Relaxed point defects in Ga2O3 (C2/m)

Each is one defect in a periodic cell, named by the atoms that it adds and removes. Nearby atoms may have rearranged, and its site needn't be the most stable one. Unless it was free, the lattice is the bulk crystal's, which may come from another functional.

One interstitial C atom (CGa32O48, charge +2), loosely relaxed in r2SCAN:
81
Lattice="7.5162 1.5195 -5.6376 -6.1277 7.5977 -0.0024 4.7393 7.5977 5.6424" pbc="T T T"
O 3.411 6.084 -5.32
Ga 5.242 3.045 -4.59
Ga 5.288 6.033 -4.619
Ga 2.029 9.221 -4.433
O 7.127 3.116 -4.312
O 1.113 7.67 -4.235
Ga 2.129 6.144 -3.967
Ga 8.208 4.564 -3.931
O 4.92 7.585 -3.483
O 4.925 1.526 -3.417
O 4.878 4.557 -3.43
O 4.509 10.29 -3.135
C 3.341 9.674 -3.021
O 2.598 3.025 -2.191
O 2.556 6.124 -2.175
O 8.718 7.592 -2.195
O 2.546 12.126 -2.142
O 3.025 9.217 -1.892
Ga 5.444 4.56 -1.7
Ga -0.613 6.065 -1.676
Ga 5.384 7.558 -1.684
Ga -0.682 9.114 -1.67
Ga 5.383 13.649 -1.664
O 6.423 6.075 -1.382
O 0.349 7.622 -1.357
O 6.409 9.063 -1.368
O 0.321 10.63 -1.372
Ga 5.434 10.585 -1.399
O 6.389 12.115 -1.428
O 0.326 4.523 -1.349
Ga 2.233 1.468 -1.159
Ga 2.205 4.551 -1.078
Ga 8.335 6.102 -1.021
Ga 8.33 9.099 -1.034
Ga 2.191 7.511 -0.881
Ga 2.135 10.769 -0.79
O 4.086 4.574 -0.401
O -1.986 6.01 -0.427
O 4.083 7.573 -0.314
O -2.002 9.099 -0.288
O 10.216 9.112 -0.33
O 4.086 13.671 -0.328
O 4.07 10.717 -0.179
O -4.019 7.528 0.092
O 8.161 7.598 0.333
O 8.125 10.625 0.348
O 2.053 2.968 0.4
O 2.011 6.041 0.397
O 2 9.133 0.38
O 1.991 12.209 0.451
Ga -2.145 7.442 0.847
Ga -2.203 10.739 0.881
Ga 3.904 6.091 1.076
Ga 3.907 9.148 1.137
Ga 3.95 12.189 1.149
Ga 3.921 15.211 1.052
O -0.321 4.544 1.4
O 5.786 6.084 1.373
O -0.339 7.587 1.411
O 5.813 9.149 1.382
O -0.376 10.592 1.397
O 5.868 12.206 1.418
Ga 6.803 7.609 1.592
Ga 0.67 6.054 1.701
Ga 0.67 9.1 1.703
Ga 6.828 10.664 1.687
Ga 0.603 12.147 1.684
O 3.549 4.517 2.183
O 3.497 7.606 2.206
O 3.607 13.715 2.227
O 3.545 10.655 2.287
O 1.238 15.172 3.318
O 1.148 12.104 3.413
O 1.162 9.098 3.454
Ga 3.99 7.57 3.958
Ga 4.042 10.602 4.046
O -1.124 13.653 4.231
O 5.041 9.062 4.285
Ga 0.816 13.641 4.461
Ga 0.795 10.621 4.602
O 2.669 10.631 5.294

One interstitial C atom (CGa32O48, charge +4), loosely relaxed in r2SCAN:
81
Lattice="7.5162 1.5195 -5.6376 -6.1277 7.5977 -0.0024 4.7393 7.5977 5.6424" pbc="T T T"
O 3.43 6.172 -5.249
Ga 1.388 9.113 -5.061
Ga 5.343 5.994 -4.704
O 3.293 8.968 -4.618
Ga 5.177 3.095 -4.478
O 7.073 3.056 -4.193
O 0.937 7.576 -4.171
Ga 8.185 4.498 -3.959
Ga 2.04 6.11 -3.961
O 4.816 1.518 -3.414
O 4.863 4.659 -3.406
C 3.526 8.637 -3.382
O 4.665 7.961 -3.235
O 2.767 8.91 -2.43
O 2.555 3.115 -2.255
O 2.537 6.089 -2.189
O 2.589 12.141 -2.202
O 8.784 7.608 -2.134
Ga 5.421 4.58 -1.655
Ga -0.642 9.129 -1.718
Ga 5.461 10.697 -1.675
Ga -0.681 6.05 -1.61
Ga 5.424 13.731 -1.561
Ga 5.497 7.641 -1.467
O 6.438 6.102 -1.393
O 6.456 9.167 -1.355
O 0.326 10.655 -1.428
O 0.274 4.515 -1.311
O 0.292 7.595 -1.335
O 6.446 12.211 -1.349
Ga 2.271 1.664 -1.153
Ga 2.198 4.573 -1.037
Ga 8.36 6.081 -1.038
Ga 2.168 7.502 -0.95
Ga 8.343 9.124 -1.01
Ga 2.172 10.756 -0.951
O -2.033 9.118 -0.409
O 4.087 10.613 -0.402
O 4.108 4.541 -0.321
O 4.077 7.578 -0.331
O 10.343 9.132 -0.299
O 4.068 13.663 -0.286
O -2.038 6.148 -0.226
O 2.035 9.137 0.216
O 8.151 10.647 0.342
O 2.032 2.98 0.366
O 2.042 6.01 0.37
O 8.139 7.62 0.387
O 2.028 12.174 0.383
Ga -1.873 7.757 0.903
Ga 3.95 6.048 1.032
Ga 3.949 9.142 0.965
Ga -2.191 10.691 1.097
Ga 3.899 12.156 1.111
Ga 3.794 15.11 1.161
O -0.139 7.574 1.445
O 5.824 9.106 1.448
O -0.259 10.608 1.361
O 5.794 12.185 1.379
O -0.336 4.566 1.464
O 5.832 6.11 1.46
Ga 6.782 10.668 1.617
Ga 0.789 6.009 1.741
Ga 6.852 7.612 1.749
Ga 0.821 9.141 1.673
Ga 0.672 12.159 1.663
O 3.441 7.615 2.075
O -2.453 9.11 2.164
O 3.579 10.58 2.217
O 3.612 4.604 2.281
O 3.438 13.622 2.311
O 1.183 12.127 3.432
O 1.272 9.095 3.451
O 1.133 15.196 3.586
Ga 3.884 7.612 3.774
Ga 4.047 10.581 4
O 5.027 8.989 4.447
Ga 0.857 13.576 4.544
O -1.117 13.832 4.476
Ga 0.819 10.602 4.565
O 2.681 10.646 5.279

One interstitial C atom (CGa32O48), loosely relaxed in r2SCAN:
81
Lattice="7.5162 1.5195 -5.6376 -6.1277 7.5977 -0.0024 4.7393 7.5977 5.6424" pbc="T T T"
O 3.459 6.039 -5.281
Ga 5.345 2.992 -4.59
Ga 5.334 6.036 -4.597
O 7.231 3.007 -4.272
O 1.109 7.561 -4.244
Ga 8.2 4.535 -3.996
Ga 2.145 6.066 -3.957
Ga 2.109 9.087 -4.012
O 4.969 7.54 -3.45
O 4.974 1.497 -3.423
O 4.979 4.525 -3.435
O 2.581 3.022 -2.217
O 2.612 6.069 -2.2
O 8.582 7.577 -2.19
O 2.544 9.134 -2.23
O 2.579 12.172 -2.224
Ga 5.395 4.543 -1.652
Ga 5.491 7.58 -1.707
Ga -0.69 9.11 -1.657
Ga 5.442 10.589 -1.671
Ga -0.678 6.049 -1.641
O 0.31 4.522 -1.384
O 0.293 7.588 -1.391
O 6.451 9.089 -1.354
O 0.288 10.638 -1.362
O 6.409 6.041 -1.335
Ga 5.564 13.478 -1.277
O 6.57 11.954 -1.155
Ga 2.185 1.484 -1.076
Ga 2.202 4.539 -1.053
Ga 2.189 7.623 -1.094
Ga 2.205 10.644 -1.057
Ga 8.325 6.07 -1.019
Ga 8.352 9.091 -1.02
O -2.022 6.044 -0.356
O 4.109 7.671 -0.444
O 10.25 9.043 -0.37
O -2.041 9.09 -0.365
O 4.095 10.671 -0.365
O 4.074 4.583 -0.321
O 4.068 13.664 -0.218
O 1.991 2.994 0.307
O 1.995 6.131 0.271
O -4.074 7.556 0.329
O 2.048 9.133 0.324
O 8.156 7.575 0.377
O 8.244 10.573 0.384
O 2.016 12.147 0.353
Ga 3.943 6.252 0.834
Ga -2.187 7.525 1.029
Ga 3.948 9.2 1.014
Ga -2.221 10.496 1.028
Ga 3.892 12.175 1.116
Ga 3.921 15.176 1.089
O -0.276 4.551 1.357
O 5.789 6.068 1.393
O -0.278 7.591 1.353
O 5.856 9.144 1.354
O -0.284 10.594 1.402
O 5.831 12.17 1.423
Ga 0.72 6.078 1.642
Ga 6.866 10.653 1.637
Ga 6.807 7.594 1.656
Ga 0.747 9.093 1.665
Ga 0.676 12.14 1.654
O 3.616 7.706 2.123
O -2.572 8.961 2.215
O 3.554 10.656 2.219
O 3.231 5.321 2.348
O 3.52 13.675 2.264
C -2.574 11.718 2.543
O 1.257 9.059 3.428
O 1.172 12.115 3.427
O 1.171 15.162 3.422
Ga 4.024 7.478 3.901
Ga 4.088 10.572 3.974
O 5.028 9.023 4.24
O -1.072 13.587 4.316
Ga 0.927 10.574 4.585
Ga 0.836 13.638 4.582
O 2.756 10.606 5.289

One interstitial C atom (CGa32O48, charge +1, atomic moments summing to 0.8 μB), loosely relaxed in r2SCAN:
81
Lattice="7.5162 1.5195 -5.6376 -6.1277 7.5977 -0.0024 4.7393 7.5977 5.6424" pbc="T T T"
O 3.431 6.039 -5.296
Ga 5.335 2.999 -4.591
Ga 5.323 6.028 -4.603
O 7.227 3.005 -4.271
O 1.116 7.546 -4.28
Ga 8.195 4.529 -3.994
Ga 2.107 9.082 -4.017
Ga 2.165 6.065 -3.915
O 4.953 7.535 -3.457
O 4.966 1.501 -3.432
O 4.957 4.524 -3.43
O 2.58 3.036 -2.205
O 2.636 6.061 -2.166
O 8.579 7.579 -2.192
O 2.547 9.132 -2.234
O 2.596 12.182 -2.226
Ga 5.484 7.585 -1.716
Ga -0.665 9.102 -1.679
Ga 5.421 10.59 -1.684
Ga 5.389 4.536 -1.649
Ga -0.677 6.051 -1.646
O 0.324 4.533 -1.38
O 0.312 7.579 -1.401
O 6.439 9.101 -1.37
O 0.292 10.637 -1.359
O 6.391 6.041 -1.335
O 6.555 11.996 -1.274
Ga 2.199 1.481 -1.091
Ga 2.198 7.628 -1.081
Ga 2.209 10.645 -1.06
Ga 5.648 13.542 -1.109
Ga 2.208 4.54 -1.022
Ga 8.303 6.073 -1.022
Ga 8.34 9.095 -1.026
O -2.021 6.037 -0.361
O 4.113 7.677 -0.435
O 10.241 9.05 -0.365
O -2.029 9.066 -0.397
O 4.095 10.676 -0.364
O 4.094 4.554 -0.26
O 4.064 13.664 -0.237
O 2.032 6.117 0.317
O -4.076 7.562 0.317
O 2.049 9.133 0.331
O 2.014 12.149 0.348
O 2.037 3.007 0.35
O 8.151 7.571 0.369
O 8.222 10.59 0.366
Ga 3.971 6.262 0.836
Ga -2.193 7.509 1.019
Ga 3.944 9.191 1.026
Ga -2.181 10.442 0.967
Ga 3.889 12.166 1.113
Ga 3.907 15.18 1.093
O -0.286 7.591 1.336
O -0.284 4.543 1.353
O 5.784 6.062 1.404
O 5.851 9.145 1.362
O -0.311 10.603 1.408
O 5.846 12.183 1.366
Ga 0.697 6.076 1.644
Ga 6.864 10.656 1.647
Ga 6.804 7.596 1.652
Ga 0.735 9.092 1.66
Ga 0.681 12.14 1.656
O 3.617 7.665 2.138
O -2.562 8.975 2.185
O 3.561 10.652 2.222
O 3.53 13.671 2.254
O 3.167 5.213 2.389
C -2.667 11.67 2.606
O 1.254 9.061 3.418
O 1.182 12.118 3.423
O 1.182 15.164 3.411
Ga 4.025 7.532 3.928
Ga 4.087 10.597 3.979
O 5.039 9.054 4.252
O -1.061 13.621 4.258
Ga 0.929 10.573 4.573
Ga 0.854 13.65 4.571
O 2.752 10.609 5.29

One interstitial C atom (CGa32O48, charge +3, atomic moments summing to 0.7 μB), loosely relaxed in r2SCAN:
81
Lattice="7.5162 1.5195 -5.6376 -6.1277 7.5977 -0.0024 4.7393 7.5977 5.6424" pbc="T T T"
O 3.41 6.117 -5.294
Ga 1.616 9.119 -5.043
Ga 5.302 6.04 -4.587
Ga 5.213 3.055 -4.518
O 7.106 3.03 -4.226
O 1.028 7.62 -4.194
Ga 2.105 6.139 -3.955
Ga 8.191 4.492 -3.949
O 4.984 7.603 -3.475
O 4.858 1.506 -3.394
O 4.859 4.576 -3.402
C 3.484 10.128 -3.164
O 4.739 10.476 -3.201
O 2.932 9.365 -2.387
O 2.57 2.996 -2.163
O 2.541 6.084 -2.17
O 8.773 7.603 -2.159
O 2.544 12.14 -2.151
Ga 5.442 4.573 -1.675
Ga -0.63 6.026 -1.66
Ga 5.415 7.578 -1.693
Ga -0.683 9.099 -1.665
Ga 5.404 13.692 -1.607
O 6.432 6.084 -1.353
O 0.329 7.589 -1.37
O 6.444 9.079 -1.359
O 0.289 10.63 -1.373
Ga 5.534 10.629 -1.355
O 6.441 12.173 -1.385
O 0.307 4.482 -1.344
Ga 2.26 1.478 -1.058
Ga 2.191 4.519 -1.049
Ga 8.342 6.1 -1.007
Ga 8.342 9.104 -1.002
Ga 2.156 7.453 -0.888
Ga 2.106 10.767 -0.856
O 4.1 4.564 -0.361
O -2 6.029 -0.399
O 4.053 7.621 -0.404
O -1.985 9.078 -0.254
O 10.295 9.106 -0.293
O 4.06 10.655 -0.275
O 4.078 13.641 -0.304
O -4.067 7.602 0.311
O 2.001 9.122 0.258
O 2.065 2.983 0.401
O 2.018 6 0.394
O 8.165 7.6 0.367
O 8.131 10.615 0.359
O 2.001 12.173 0.443
Ga -2.073 7.444 0.887
Ga 3.926 6.047 1.022
Ga 3.928 9.134 1.022
Ga -2.176 10.718 0.955
Ga 3.932 12.154 1.147
Ga 3.864 15.152 1.131
O -0.302 4.513 1.419
O 5.794 6.095 1.41
O -0.261 7.571 1.418
O 5.817 9.125 1.4
O -0.333 10.58 1.42
O 5.852 12.179 1.41
Ga 0.704 6.016 1.736
Ga 6.824 7.605 1.662
Ga 0.736 9.094 1.69
Ga 6.824 10.647 1.712
Ga 0.625 12.15 1.697
O 3.444 7.597 2.08
O 3.6 4.54 2.232
O 3.563 10.588 2.258
O 3.529 13.647 2.261
O 1.141 12.133 3.439
O 1.199 15.172 3.424
O 1.223 9.091 3.459
Ga 3.856 7.578 3.805
Ga 4.029 10.565 4.038
O 4.988 8.974 4.393
O -1.157 13.768 4.373
Ga 0.848 13.64 4.542
Ga 0.833 10.633 4.611
O 2.678 10.631 5.321
